Relaxed structures from a DFT study of an adlayer of CH3 on Mo(111)

They can include metastable forms and reference structures, such as a clean host or a free molecule. Learned potentials proposed many of the starting structures, and made any amorphous part.

A slab (C18H54Mo84), relaxed in rev-vdW-DF2 with the first 42 atoms held:
156
Lattice="11.7814 0 0 -5.8907 10.203 0 0 0 27.5" pbc="T T F"
Mo 9.257 0.486 6
Mo 1.683 1.943 6
Mo 5.891 3.401 6
Mo -1.683 4.859 6
Mo 2.525 6.316 6
Mo 6.732 7.774 6
Mo -0.841 9.231 6
Mo 6.732 0.972 6.909
Mo -0.841 2.429 6.909
Mo 3.366 3.887 6.909
Mo 7.574 5.344 6.909
Mo 0 6.802 6.909
Mo 4.208 8.26 6.909
Mo -3.366 9.717 6.909
Mo 0 0 7.818
Mo 4.208 1.458 7.818
Mo 8.415 2.915 7.818
Mo 0.842 4.373 7.818
Mo 5.049 5.83 7.818
Mo -2.525 7.288 7.818
Mo 1.683 8.745 7.818
Mo 9.257 0.486 8.727
Mo 1.683 1.943 8.727
Mo 5.891 3.401 8.727
Mo -1.683 4.859 8.727
Mo 2.525 6.316 8.727
Mo 6.732 7.774 8.727
Mo -0.841 9.231 8.727
Mo 6.732 0.972 9.636
Mo -0.841 2.429 9.636
Mo 3.366 3.887 9.636
Mo 7.574 5.344 9.636
Mo 0 6.802 9.636
Mo 4.208 8.26 9.636
Mo -3.366 9.717 9.636
Mo 0 0 10.545
Mo 4.208 1.458 10.545
Mo 8.415 2.915 10.545
Mo 0.842 4.373 10.545
Mo 5.049 5.83 10.545
Mo -2.525 7.288 10.545
Mo 1.683 8.745 10.545
Mo 1.683 1.943 11.445
Mo -0.838 9.222 11.448
Mo 9.257 0.493 11.474
Mo 5.903 3.395 11.473
Mo -1.694 4.842 11.468
Mo 2.507 6.319 11.456
Mo 6.736 7.779 11.465
Mo 3.367 3.869 12.309
Mo 4.208 8.291 12.341
Mo -3.348 9.717 12.324
Mo 6.734 0.946 12.362
Mo -0.844 2.431 12.402
Mo 7.566 5.327 12.408
Mo -0.034 6.781 12.353
Mo 4.225 1.456 13.249
Mo 5.022 5.832 13.222
Mo 0.01 0.003 13.294
Mo 8.4 2.889 13.317
Mo 0.84 4.387 13.284
Mo -2.539 7.277 13.293
Mo 1.685 8.748 13.26
Mo 2.549 6.3 14.14
Mo 1.727 1.931 14.2
Mo 6.71 7.772 14.182
Mo -0.832 9.172 14.246
Mo 9.3 0.526 14.307
Mo 5.836 3.383 14.264
Mo -1.763 4.856 14.299
Mo -0.721 2.446 15.021
Mo 3.321 3.959 14.952
Mo 7.395 5.377 15.049
Mo 4.212 8.212 15.026
Mo -3.394 9.62 15.016
Mo 6.747 0.971 15.107
Mo 0.071 6.731 15.062
H -1.114 8.041 15.799
H 3.202 9.57 15.835
Mo 4.232 1.311 15.864
H 8.849 4.594 15.897
Mo 1.656 8.643 15.936
H 2.112 1.814 16.123
Mo 8.299 2.858 16.069
Mo 4.972 5.912 16.061
H -1.175 4.335 16.17
C -0.289 9.82 16.202
Mo -5.826 10.095 16.219
C 9.854 1.263 16.343
Mo 0.903 4.476 16.268
C -1.127 5.55 16.277
Mo -2.669 7.228 16.26
C 0.988 2.119 16.352
H 5.644 3.192 16.371
C 6.334 4.077 16.521
H 3.68 3.563 16.784
H 4.169 7.594 16.83
H 10.391 2.145 16.859
H 0.18 9.172 17.036
H -1.142 10.056 16.957
C 2.872 4.352 17.132
C 1.055 6.693 17.06
C 5.18 8.259 17.088
C -3.809 9.217 17.064
H 9.555 0.657 17.195
H 0.721 1.378 17.21
H 1.244 2.827 17.218
H 3.266 5.386 17.249
H 2.098 7.106 17.167
H 6.032 7.567 17.231
C 7.011 1.456 17.31
H 7.095 3.78 17.319
H -1.434 5.652 17.327
H 5.754 4.644 17.352
H -3.813 8.142 17.461
H -4.793 9.416 17.637
H 1.286 5.75 17.659
H -3.15 9.791 17.724
H 7.205 0.495 17.77
H 6.11 1.875 17.769
H 7.848 2.035 17.808
H 0.39 7.121 17.817
H 7.362 5.511 17.905
C 3.796 1.624 18.096
C 8.099 6.281 18.093
H 4.75 8.47 18.073
H 2.895 3.965 18.162
H -2.017 4.152 18.203
H -0.889 8.631 18.245
C 2.349 8.961 18.165
H 2.735 1.777 18.348
C 9.018 3.365 18.255
C -1.656 7.845 18.284
H 2.963 9.842 18.399
H 4.345 2.497 18.489
C 0.396 4.135 18.524
C 4.905 5.822 18.517
C -0.1 0.369 18.604
H 2.875 8.094 18.591
H 4.142 0.763 18.694
H 9.483 2.494 18.742
H -0.157 3.2 18.685
H -2.898 5.836 18.708
H 10.702 0.815 18.82
H 4.004 6.386 18.799
H -1.201 6.981 18.794
H 7.61 7.019 18.751
H 1.424 9.047 18.765
H 8.218 3.709 18.929
H -0.243 4.951 18.892
H 0.673 1.041 19.016
H 4.804 4.815 18.957
H 5.776 6.31 18.962
H -2.422 8.212 18.98
H 1.283 4.105 19.177
H 5.865 9.636 19.179

A slab (C18H54Mo84), relaxed in rev-vdW-DF2 with the first 42 atoms held:
156
Lattice="11.7814 0 0 -5.8907 10.203 0 0 0 27.5" pbc="T T F"
Mo 9.257 0.486 6
Mo 1.683 1.943 6
Mo 5.891 3.401 6
Mo -1.683 4.859 6
Mo 2.525 6.316 6
Mo 6.732 7.774 6
Mo -0.841 9.231 6
Mo 6.732 0.972 6.909
Mo -0.841 2.429 6.909
Mo 3.366 3.887 6.909
Mo 7.574 5.344 6.909
Mo 0 6.802 6.909
Mo 4.208 8.26 6.909
Mo -3.366 9.717 6.909
Mo 0 0 7.818
Mo 4.208 1.458 7.818
Mo 8.415 2.915 7.818
Mo 0.842 4.373 7.818
Mo 5.049 5.83 7.818
Mo -2.525 7.288 7.818
Mo 1.683 8.745 7.818
Mo 9.257 0.486 8.727
Mo 1.683 1.943 8.727
Mo 5.891 3.401 8.727
Mo -1.683 4.859 8.727
Mo 2.525 6.316 8.727
Mo 6.732 7.774 8.727
Mo -0.841 9.231 8.727
Mo 6.732 0.972 9.636
Mo -0.841 2.429 9.636
Mo 3.366 3.887 9.636
Mo 7.574 5.344 9.636
Mo 0 6.802 9.636
Mo 4.208 8.26 9.636
Mo -3.366 9.717 9.636
Mo 0 0 10.545
Mo 4.208 1.458 10.545
Mo 8.415 2.915 10.545
Mo 0.842 4.373 10.545
Mo 5.049 5.83 10.545
Mo -2.525 7.288 10.545
Mo 1.683 8.745 10.545
Mo 1.693 1.948 11.422
Mo 9.265 0.481 11.467
Mo 5.902 3.394 11.474
Mo -1.707 4.869 11.479
Mo 2.53 6.317 11.463
Mo 6.732 7.769 11.451
Mo -0.855 9.223 11.476
Mo -0.833 2.444 12.313
Mo 3.366 3.868 12.325
Mo -0.007 6.788 12.35
Mo -3.381 9.709 12.346
Mo 6.766 0.954 12.356
Mo 7.592 5.359 12.401
Mo 4.218 8.266 12.396
Mo 0.83 4.387 13.237
Mo 0.023 0.032 13.275
Mo 4.205 1.447 13.283
Mo 8.411 2.9 13.294
Mo 5.043 5.808 13.257
Mo 1.687 8.738 13.267
Mo -2.559 7.287 13.363
Mo 5.897 3.364 14.146
Mo 2.515 6.302 14.134
Mo 1.678 1.953 14.196
Mo 6.697 7.77 14.238
Mo -0.823 9.213 14.161
Mo 9.309 0.523 14.263
Mo -1.688 4.866 14.29
Mo -0.803 2.462 14.962
Mo 3.396 3.84 15.001
Mo 6.691 0.904 15.102
Mo 7.494 5.232 15.124
Mo -0.01 6.864 15.122
Mo 4.217 8.228 15.117
Mo -3.26 9.774 15.09
H 6.494 6.637 15.822
Mo 0.972 4.375 15.867
H 3.335 6.814 15.89
Mo 1.651 8.664 15.923
Mo 4.914 5.673 16.017
Mo 4.306 1.348 16.056
C -4.69 8.589 16.083
H 9.586 0.426 16.171
Mo 8.559 2.842 16.209
H -1.429 5.168 16.194
Mo -2.618 7.54 16.196
Mo 0.094 0.188 16.261
C 8.454 0.551 16.378
C 1.783 2.069 16.413
C -2.519 4.832 16.519
H -3.298 5.739 16.721
H 6.641 3.027 16.795
C 6.587 4.183 16.826
H 5.463 4.027 16.937
H 2.737 2.102 17.035
H 1.31 2.919 17.034
C 3.053 4.714 17.006
H 0.293 6.883 17.009
C -1.153 2.199 17.057
H 7.047 8.126 17.074
H 4.01 8.254 17.083
C 6.12 0.156 17.164
H 1.332 1.262 17.152
H 8.316 1.329 17.25
H 2.131 5.36 17.153
C -2.683 9.76 17.235
H 2.521 9.965 17.189
C -0.817 7.132 17.307
C 4.744 9.052 17.423
H 0.575 9.299 17.4
H 10.711 1.175 17.521
H 3.711 5.536 17.493
H -0.449 2.827 17.599
H -2.284 4.778 17.594
H -0.749 10.194 17.603
H 3.646 0.489 17.715
H 9.709 2.479 17.708
H -2.071 8.961 17.699
H 3.089 3.992 17.829
H 6.955 4.541 17.791
H -3.622 9.756 17.778
H 6.663 0.735 17.922
H -1.018 6.277 17.952
H -0.624 7.973 17.979
C 2.019 7.966 18.133
H 5.411 8.468 18.051
H 4.105 9.633 18.1
C 0.445 4.558 18.203
H 2.7 7.111 18.192
C 4.408 2.179 18.332
C 5.247 6.184 18.259
H 6.242 6.625 18.329
H 4.936 3.136 18.408
C -3.231 7.154 18.444
H -0.616 4.495 18.488
H 0.836 5.495 18.625
C 0.582 0.379 18.662
C 8.217 2.7 18.652
H -3.466 6.107 18.695
H 1.103 7.678 18.663
H 2.463 8.766 18.748
H 3.436 2.319 18.838
H 7.137 2.636 18.826
H 0.962 3.755 18.762
H 5.256 5.243 18.834
H 4.536 6.851 18.762
H -4.087 7.758 18.777
H 1.311 1.145 18.981
H 4.963 1.468 18.966
H -4.963 9.612 19.044
H 8.582 3.652 19.071
H -2.392 7.448 19.094
H 11.418 0.612 19.174
H 8.707 1.88 19.208

A slab (C18H54Mo84), relaxed in rev-vdW-DF2 with the first 42 atoms held:
156
Lattice="11.7814 0 0 -5.8907 10.203 0 0 0 27.5" pbc="T T F"
Mo 9.257 0.486 6
Mo 1.683 1.943 6
Mo 5.891 3.401 6
Mo -1.683 4.859 6
Mo 2.525 6.316 6
Mo 6.732 7.774 6
Mo -0.841 9.231 6
Mo 6.732 0.972 6.909
Mo -0.841 2.429 6.909
Mo 3.366 3.887 6.909
Mo 7.574 5.344 6.909
Mo 0 6.802 6.909
Mo 4.208 8.26 6.909
Mo -3.366 9.717 6.909
Mo 0 0 7.818
Mo 4.208 1.458 7.818
Mo 8.415 2.915 7.818
Mo 0.842 4.373 7.818
Mo 5.049 5.83 7.818
Mo -2.525 7.288 7.818
Mo 1.683 8.745 7.818
Mo 9.257 0.486 8.727
Mo 1.683 1.943 8.727
Mo 5.891 3.401 8.727
Mo -1.683 4.859 8.727
Mo 2.525 6.316 8.727
Mo 6.732 7.774 8.727
Mo -0.841 9.231 8.727
Mo 6.732 0.972 9.636
Mo -0.841 2.429 9.636
Mo 3.366 3.887 9.636
Mo 7.574 5.344 9.636
Mo 0 6.802 9.636
Mo 4.208 8.26 9.636
Mo -3.366 9.717 9.636
Mo 0 0 10.545
Mo 4.208 1.458 10.545
Mo 8.415 2.915 10.545
Mo 0.842 4.373 10.545
Mo 5.049 5.83 10.545
Mo -2.525 7.288 10.545
Mo 1.683 8.745 10.545
Mo 9.263 0.475 11.464
Mo 1.688 1.941 11.454
Mo 5.891 3.388 11.465
Mo -1.696 4.864 11.461
Mo 2.535 6.313 11.459
Mo 6.729 7.764 11.451
Mo -0.85 9.243 11.473
Mo -0.834 2.422 12.292
Mo -0.011 6.79 12.336
Mo -3.385 9.707 12.337
Mo 6.746 0.981 12.384
Mo 3.384 3.852 12.36
Mo 7.575 5.343 12.393
Mo 4.206 8.255 12.381
Mo 0.834 4.39 13.227
Mo 4.205 1.47 13.311
Mo 8.421 2.892 13.279
Mo 5.056 5.798 13.265
Mo -2.529 7.313 13.307
Mo 1.667 8.74 13.27
Mo -5.879 10.198 13.293
Mo 2.508 6.292 14.119
Mo 1.664 1.952 14.216
Mo -1.645 4.828 14.214
Mo 6.694 7.781 14.236
Mo -0.831 9.216 14.172
Mo 9.268 0.468 14.259
Mo 5.976 3.408 14.313
Mo -0.813 2.41 14.921
Mo 7.706 5.348 15.047
Mo -3.262 9.779 15.036
Mo 3.297 3.863 15.091
Mo -0.047 6.904 15.105
Mo 4.12 8.139 15.124
Mo 6.671 0.875 15.155
H 5.685 7.285 15.822
H 4.772 3.115 15.93
Mo 0.916 4.427 15.861
Mo 4.915 5.639 15.946
Mo 1.636 8.614 15.963
Mo 4.357 1.344 16.113
C -4.604 8.567 16.088
Mo 5.815 10.187 16.105
H 9.542 0.358 16.157
H 1.536 1.52 16.221
Mo 8.569 2.831 16.177
H -1.235 4.925 16.214
C 6.625 3.936 16.304
Mo -2.722 7.475 16.281
C 8.417 0.564 16.401
C 2.116 2.529 16.434
C -2.377 5.002 16.41
H 7.587 6.484 16.485
H 6.908 4.969 16.774
C -1.062 2.046 17.01
C 2.92 5.131 16.951
H 1.929 5.699 16.974
H 3.411 6.167 17.042
H 0.293 7.123 16.961
H 1.317 3.034 17.09
H 3.846 8.16 17.076
H 6.969 8.329 17.137
H 6.145 3.507 17.179
H -2.385 5.752 17.249
C -2.71 9.892 17.165
H 2.476 9.97 17.207
C 6.074 0.24 17.319
H 8.357 1.337 17.27
H 2.74 2.264 17.312
H 9.248 4.229 17.256
C -0.838 7.294 17.31
H 10.722 0.992 17.434
C 4.66 8.9 17.417
H 0.593 9.408 17.46
H -3.725 10.06 17.512
H 9.786 2.332 17.608
H -0.349 2.582 17.636
H 3.655 0.558 17.727
H -2.34 9.032 17.758
H 5.174 0.063 17.91
H 3.016 4.663 17.941
H -0.699 8.216 17.875
H 6.698 0.847 17.983
H 5.318 8.264 18.012
H -0.862 6.494 18.055
H 4.067 9.487 18.131
C 0.341 4.546 18.163
C 5.367 5.86 18.157
C 4.536 2.284 18.302
C 1.969 8.022 18.262
H 4.013 3.237 18.422
H -0.733 4.496 18.394
H 6.378 6.204 18.394
C 0.579 0.302 18.453
H 5.599 2.45 18.513
C -3.235 7.16 18.539
H 2.745 7.272 18.46
H 1.23 1.179 18.607
C 8.225 3.072 18.551
H 5.24 4.856 18.591
H 0.735 5.479 18.589
H 7.48 3.859 18.716
H 4.659 6.515 18.684
H 1.049 7.651 18.732
H 0.824 3.744 18.756
H -3.324 6.105 18.849
H -4.175 7.653 18.822
H 2.256 8.912 18.85
H -4.827 9.627 18.903
H 7.845 2.148 19.016
H 11.451 0.477 19.051
H 4.176 1.629 19.118
H 9.135 3.35 19.111
H -2.442 7.602 19.163

A slab (C18H54Mo84), relaxed in rev-vdW-DF2 with the first 42 atoms held:
156
Lattice="11.7814 0 0 -5.8907 10.203 0 0 0 27.5" pbc="T T F"
Mo 9.257 0.486 6
Mo 1.683 1.943 6
Mo 5.891 3.401 6
Mo -1.683 4.859 6
Mo 2.525 6.316 6
Mo 6.732 7.774 6
Mo -0.841 9.231 6
Mo 6.732 0.972 6.909
Mo -0.841 2.429 6.909
Mo 3.366 3.887 6.909
Mo 7.574 5.344 6.909
Mo 0 6.802 6.909
Mo 4.208 8.26 6.909
Mo -3.366 9.717 6.909
Mo 0 0 7.818
Mo 4.208 1.458 7.818
Mo 8.415 2.915 7.818
Mo 0.842 4.373 7.818
Mo 5.049 5.83 7.818
Mo -2.525 7.288 7.818
Mo 1.683 8.745 7.818
Mo 9.257 0.486 8.727
Mo 1.683 1.943 8.727
Mo 5.891 3.401 8.727
Mo -1.683 4.859 8.727
Mo 2.525 6.316 8.727
Mo 6.732 7.774 8.727
Mo -0.841 9.231 8.727
Mo 6.732 0.972 9.636
Mo -0.841 2.429 9.636
Mo 3.366 3.887 9.636
Mo 7.574 5.344 9.636
Mo 0 6.802 9.636
Mo 4.208 8.26 9.636
Mo -3.366 9.717 9.636
Mo 0 0 10.545
Mo 4.208 1.458 10.545
Mo 8.415 2.915 10.545
Mo 0.842 4.373 10.545
Mo 5.049 5.83 10.545
Mo -2.525 7.288 10.545
Mo 1.683 8.745 10.545
Mo 9.268 0.488 11.451
Mo 1.687 1.944 11.461
Mo 5.879 3.405 11.463
Mo -1.677 4.855 11.461
Mo 2.525 6.31 11.484
Mo 6.722 7.775 11.463
Mo -0.845 9.239 11.456
Mo 6.749 0.988 12.328
Mo -0.02 6.773 12.341
Mo -3.388 9.668 12.337
Mo -0.813 2.43 12.391
Mo 3.365 3.849 12.371
Mo 7.563 5.354 12.361
Mo 4.189 8.267 12.385
Mo 8.445 2.927 13.238
Mo 4.222 1.452 13.312
Mo 0.837 4.427 13.299
Mo 5.017 5.812 13.285
Mo -2.519 7.309 13.261
Mo 1.68 8.757 13.268
Mo 5.881 10.193 13.284
Mo 1.747 1.801 14.144
Mo -0.858 9.201 14.134
Mo 9.325 0.571 14.237
Mo -1.655 4.849 14.244
Mo 2.489 6.27 14.21
Mo 5.856 3.4 14.264
Mo 6.648 7.799 14.268
Mo 6.7 0.946 15.01
Mo 7.573 5.351 14.993
Mo 3.127 3.871 15.097
Mo 0.007 6.898 15.105
Mo 4.018 8.131 15.126
Mo -0.519 2.579 15.156
Mo -3.221 9.675 15.172
H 3.049 9.703 15.638
H 1.446 0.709 15.794
H 4.678 3.033 15.777
H 5.543 7.341 15.848
Mo 8.38 2.901 15.91
Mo 1.505 8.81 15.856
C 1.51 2.8 16.013
Mo 5.012 5.646 15.993
Mo -2.721 7.175 16.02
Mo 4.433 1.271 16.115
Mo 5.684 10.027 16.086
C 9.891 1.297 16.191
H -2.119 4.914 16.15
C -4.546 8.425 16.236
C 6.565 4.063 16.304
C -1.216 5.692 16.343
Mo 0.822 4.707 16.422
H -0.567 3.567 16.689
H -0.87 1.582 16.78
H 6.599 3.013 16.769
H 7.316 7.425 16.803
C 6.345 0.285 17.014
H 1.683 2.27 16.96
H 3.784 4.27 17.01
H 9.249 1.134 17.076
H 3.664 7.936 17.12
H 6.137 4.59 17.223
H -5.015 8.911 17.175
C 2.856 4.892 17.305
H 3.076 5.973 17.273
C -2.485 9.744 17.295
H -1.082 5.46 17.415
C 0.689 7.334 17.402
C 4.2 8.918 17.385
H -0.115 9.645 17.429
H -1.925 8.845 17.615
H 4.038 0.355 17.77
H 6.837 0.811 17.846
H 0.951 6.32 17.784
H 3.418 9.587 17.777
H 1.536 7.915 17.859
H -3.37 9.821 17.938
H -0.199 7.602 17.989
C 8.707 3.113 18.116
C 0.27 0.497 18.248
C 4.451 2.24 18.18
H 4.994 3.195 18.224
C 5.425 6.238 18.199
C -2.974 6.779 18.24
H 4.787 8.557 18.235
H 1.11 1.202 18.303
H 6.195 7.005 18.347
H 9.741 2.936 18.441
H 2.879 4.559 18.354
H 8.287 5.838 18.449
H 3.414 2.428 18.509
H 8.368 4.078 18.51
H 8.068 2.339 18.58
C 0.492 4.274 18.631
H 4.491 6.596 18.649
H 11.17 0.968 18.711
H -1.982 6.727 18.715
H -3.534 7.59 18.731
H 0.919 3.278 18.82
H 5.732 5.373 18.815
H 4.915 1.594 18.944
H -5.37 9.836 18.887
H -0.559 4.255 18.958
H 1.023 4.986 19.285
H -0.37 9.466 19.949
H 8.148 0.133 19.995
H 2.444 8.572 20.262
H -2.089 9.527 20.452
C 2.71 9.569 20.637
H 3.8 9.684 20.631
C -1.085 9.188 20.734
H -1.088 8.099 20.859
H -0.788 9.665 21.676
H 2.332 9.685 21.659

A slab (C19H57Mo84), relaxed in rev-vdW-DF2 with the first 42 atoms held:
160
Lattice="11.7814 0 0 -5.8907 10.203 0 0 0 27.5" pbc="T T F"
Mo 9.257 0.486 6
Mo 1.683 1.943 6
Mo 5.891 3.401 6
Mo -1.683 4.859 6
Mo 2.525 6.316 6
Mo 6.732 7.774 6
Mo -0.841 9.231 6
Mo 6.732 0.972 6.909
Mo -0.841 2.429 6.909
Mo 3.366 3.887 6.909
Mo 7.574 5.344 6.909
Mo 0 6.802 6.909
Mo 4.208 8.26 6.909
Mo -3.366 9.717 6.909
Mo 0 0 7.818
Mo 4.208 1.458 7.818
Mo 8.415 2.915 7.818
Mo 0.842 4.373 7.818
Mo 5.049 5.83 7.818
Mo -2.525 7.288 7.818
Mo 1.683 8.745 7.818
Mo 9.257 0.486 8.727
Mo 1.683 1.943 8.727
Mo 5.891 3.401 8.727
Mo -1.683 4.859 8.727
Mo 2.525 6.316 8.727
Mo 6.732 7.774 8.727
Mo -0.841 9.231 8.727
Mo 6.732 0.972 9.636
Mo -0.841 2.429 9.636
Mo 3.366 3.887 9.636
Mo 7.574 5.344 9.636
Mo 0 6.802 9.636
Mo 4.208 8.26 9.636
Mo -3.366 9.717 9.636
Mo 0 0 10.545
Mo 4.208 1.458 10.545
Mo 8.415 2.915 10.545
Mo 0.842 4.373 10.545
Mo 5.049 5.83 10.545
Mo -2.525 7.288 10.545
Mo 1.683 8.745 10.545
Mo 9.243 0.478 11.458
Mo 1.683 1.938 11.454
Mo 5.887 3.39 11.469
Mo -1.694 4.847 11.452
Mo 2.513 6.32 11.456
Mo 6.74 7.772 11.467
Mo -0.85 9.232 11.457
Mo -0.848 2.417 12.338
Mo 3.366 3.855 12.335
Mo -0.024 6.794 12.328
Mo 6.726 0.947 12.386
Mo 7.561 5.345 12.379
Mo 4.211 8.267 12.394
Mo -3.362 9.699 12.368
Mo 5.031 5.841 13.24
Mo 4.238 1.468 13.31
Mo 8.393 2.886 13.266
Mo 0.85 4.405 13.287
Mo -2.501 7.282 13.287
Mo 1.667 8.758 13.28
Mo 5.886 10.177 13.268
Mo 2.514 6.312 14.131
Mo 1.696 1.894 14.213
Mo -1.729 4.877 14.22
Mo 9.304 0.502 14.295
Mo 5.854 3.34 14.282
Mo 6.716 7.771 14.297
Mo -0.829 9.187 14.263
Mo -0.782 2.521 14.884
Mo 3.32 3.914 14.984
Mo 7.483 5.276 14.973
Mo 0.064 6.78 15.04
Mo -3.332 9.631 14.989
Mo 6.68 0.942 15.131
Mo 4.055 8.145 15.199
H 2.984 9.713 15.797
H 1.562 0.717 15.87
H 8.923 4.586 15.89
H 5.719 7.362 15.858
Mo 8.419 2.817 16.016
Mo 4.921 5.775 15.968
Mo 1.62 8.559 16.035
Mo 5.827 10.059 16.035
H 0.961 2.535 16.125
H -1.036 4.244 16.096
C 9.938 1.264 16.234
Mo 3.983 1.422 16.201
C 2.193 2.688 16.216
C -1.031 5.497 16.219
Mo -2.621 7.085 16.181
H -1.054 8.877 16.169
H 5.686 3.185 16.298
Mo 1.025 4.57 16.284
C -4.351 8.457 16.344
C 6.462 4.041 16.428
C -0.407 9.883 16.389
H -0.853 1.8 16.647
H 3.922 4.193 16.914
H 7.447 7.465 16.936
C 3.016 4.89 17.125
H 3.217 5.983 17.052
C 0.901 6.7 17.102
H 4.733 0.057 17.212
H 9.574 0.883 17.183
C 7.29 1.343 17.233
H 2.364 2.249 17.227
H 5.97 4.718 17.215
H -1.458 5.587 17.237
H 3.943 8.008 17.172
H -4.805 9.055 17.213
H 0.252 9.472 17.223
H 7.127 3.619 17.255
H 1.912 7.102 17.383
C 4.614 8.907 17.402
H 7.705 0.387 17.539
H 0.977 5.715 17.735
H 6.392 1.564 17.8
H 8.041 2.015 17.753
H 0.169 7.111 17.802
H 7.456 5.344 17.931
H -3.318 9.714 17.927
H 3.94 9.55 17.959
C 3.168 0.391 18.134
H -1.809 4.059 18.099
C 8.215 6.102 18.063
H 5.303 8.456 18.113
C 0.223 0.655 18.175
H 0.826 1.561 18.205
C 4.566 2.477 18.241
H 5.252 3.33 18.241
C 9.213 3.286 18.167
H 3.014 4.649 18.197
C -1.755 7.785 18.203
H -0.983 8.556 18.186
C 5.169 6.186 18.276
H -0.083 3.204 18.504
C 0.617 4.039 18.49
H 5.99 6.852 18.536
C 1.879 8.832 18.536
H 11.03 0.882 18.627
H 9.685 2.409 18.632
H -2.757 5.655 18.636
H 2.574 1.113 18.695
H 4.239 6.627 18.657
H 7.801 6.878 18.717
H 3.973 0.097 18.82
H 3.655 2.809 18.757
H -1.346 6.937 18.771
H -2.563 8.182 18.825
H -5.193 10.12 18.837
H 5.012 1.734 18.916
H 8.433 3.631 18.862
H 5.314 5.256 18.854
H 2.468 7.981 18.917
H 1.535 3.711 19
H 0.876 8.742 18.985
H 2.337 9.737 18.959
H 0.164 4.825 19.122

A slab (C19H57Mo84), relaxed in rev-vdW-DF2 with the first 42 atoms held:
160
Lattice="11.7814 0 0 -5.8907 10.203 0 0 0 27.5" pbc="T T F"
Mo 9.257 0.486 6
Mo 1.683 1.943 6
Mo 5.891 3.401 6
Mo -1.683 4.859 6
Mo 2.525 6.316 6
Mo 6.732 7.774 6
Mo -0.841 9.231 6
Mo 6.732 0.972 6.909
Mo -0.841 2.429 6.909
Mo 3.366 3.887 6.909
Mo 7.574 5.344 6.909
Mo 0 6.802 6.909
Mo 4.208 8.26 6.909
Mo -3.366 9.717 6.909
Mo 0 0 7.818
Mo 4.208 1.458 7.818
Mo 8.415 2.915 7.818
Mo 0.842 4.373 7.818
Mo 5.049 5.83 7.818
Mo -2.525 7.288 7.818
Mo 1.683 8.745 7.818
Mo 9.257 0.486 8.727
Mo 1.683 1.943 8.727
Mo 5.891 3.401 8.727
Mo -1.683 4.859 8.727
Mo 2.525 6.316 8.727
Mo 6.732 7.774 8.727
Mo -0.841 9.231 8.727
Mo 6.732 0.972 9.636
Mo -0.841 2.429 9.636
Mo 3.366 3.887 9.636
Mo 7.574 5.344 9.636
Mo 0 6.802 9.636
Mo 4.208 8.26 9.636
Mo -3.366 9.717 9.636
Mo 0 0 10.545
Mo 4.208 1.458 10.545
Mo 8.415 2.915 10.545
Mo 0.842 4.373 10.545
Mo 5.049 5.83 10.545
Mo -2.525 7.288 10.545
Mo 1.683 8.745 10.545
Mo 9.261 0.477 11.441
Mo 1.682 1.941 11.441
Mo 5.89 3.397 11.443
Mo -1.679 4.866 11.468
Mo 2.519 6.312 11.462
Mo 6.759 7.77 11.467
Mo -0.857 9.236 11.48
Mo 6.734 0.962 12.338
Mo -0.83 2.423 12.341
Mo 3.357 3.859 12.341
Mo 4.212 8.26 12.344
Mo 7.575 5.345 12.41
Mo -0.027 6.79 12.36
Mo -3.391 9.688 12.396
Mo 8.44 2.901 13.227
Mo 5.056 5.828 13.228
Mo 1.676 8.739 13.248
Mo 4.195 1.461 13.295
Mo 0.86 4.427 13.309
Mo -2.5 7.307 13.34
Mo 5.895 10.167 13.272
Mo 9.286 0.481 14.224
Mo 1.695 1.877 14.218
Mo 5.882 3.373 14.204
Mo 2.508 6.336 14.161
Mo -0.866 9.213 14.2
Mo -1.698 4.91 14.296
Mo 6.719 7.75 14.306
Mo -0.719 2.518 14.911
Mo 6.665 0.9 14.986
Mo 3.304 3.942 14.998
Mo 4.08 8.141 15.022
Mo 7.495 5.206 15.081
Mo 0.173 6.867 15.181
Mo -3.296 9.671 15.262
H 1.306 0.806 15.775
H 5.617 7.422 15.833
H 8.186 0.365 15.904
H 8.991 4.345 15.872
Mo 4.993 5.749 15.94
H -1.144 8.207 15.865
Mo 8.42 2.632 15.99
Mo 5.64 10.025 16.047
C 10.045 1.257 16.108
Mo 4.149 1.472 16.051
C 2.202 2.625 16.098
H 5.513 3.023 16.088
Mo -2.644 7.1 16.194
Mo 1.045 4.56 16.345
C -1.059 5.536 16.265
C -4.509 8.344 16.315
Mo 1.656 8.852 16.254
C 6.428 3.814 16.356
H -0.105 3.178 16.569
C 5.941 0.231 16.833
H 3.923 4.124 16.928
H -1.051 4.627 16.909
H 3.558 7.895 16.903
H 7.463 7.419 16.998
H 9.609 1.239 17.129
H 1.927 2.358 17.116
H 6.92 3.109 17.129
H 3.286 5.913 17.134
H -1.281 6.257 17.15
H -0.662 9.666 17.137
H 5.883 4.381 17.173
C 3.048 4.831 17.187
H 6.619 8.776 17.165
C 4.072 8.922 17.161
C 0.984 6.77 17.27
H -3.297 9.481 17.362
H 3.307 9.669 17.435
C 3.049 0.275 17.519
H 1.963 7.161 17.613
H 6.348 0.754 17.701
H 7.452 5.128 17.655
H 1.08 5.745 17.8
C 8.26 5.82 17.852
H 2.274 0.86 18.007
H 0.229 7.139 17.972
H 4.476 8.572 18.119
C -0.016 0.505 18.204
H 0.434 1.502 18.235
C 4.478 2.349 18.204
H -2.675 5.224 18.199
C 5.304 6.36 18.154
H 3.812 0.038 18.26
C 8.644 2.717 18.26
H 5.065 3.27 18.348
H 3.06 4.564 18.255
H 6.018 7.172 18.34
C -1.909 7.751 18.29
H -1.125 8.512 18.268
H 9.695 2.915 18.523
C 0.701 4.048 18.59
H 4.353 6.651 18.623
C 1.604 9.164 18.57
H 10.794 0.57 18.715
H 8.382 1.735 18.688
H 3.506 2.517 18.691
H 5.655 5.495 18.742
H 7.93 6.447 18.689
H 4.991 1.578 18.794
H 1.208 3.104 18.83
H 8.018 3.462 18.767
H -0.364 3.934 18.841
H -2.785 8.182 18.79
H -5.279 10.025 18.798
H -1.567 6.928 18.939
H 1.911 10.18 18.852
H 0.592 8.998 18.958
H 2.288 8.46 19.073
H 1.111 4.794 19.295
H -1.86 4.145 20.989
H 8.531 5.272 21.066
H -1.584 5.894 21.271
C -2.254 5.049 21.47
H -2.324 4.886 22.551
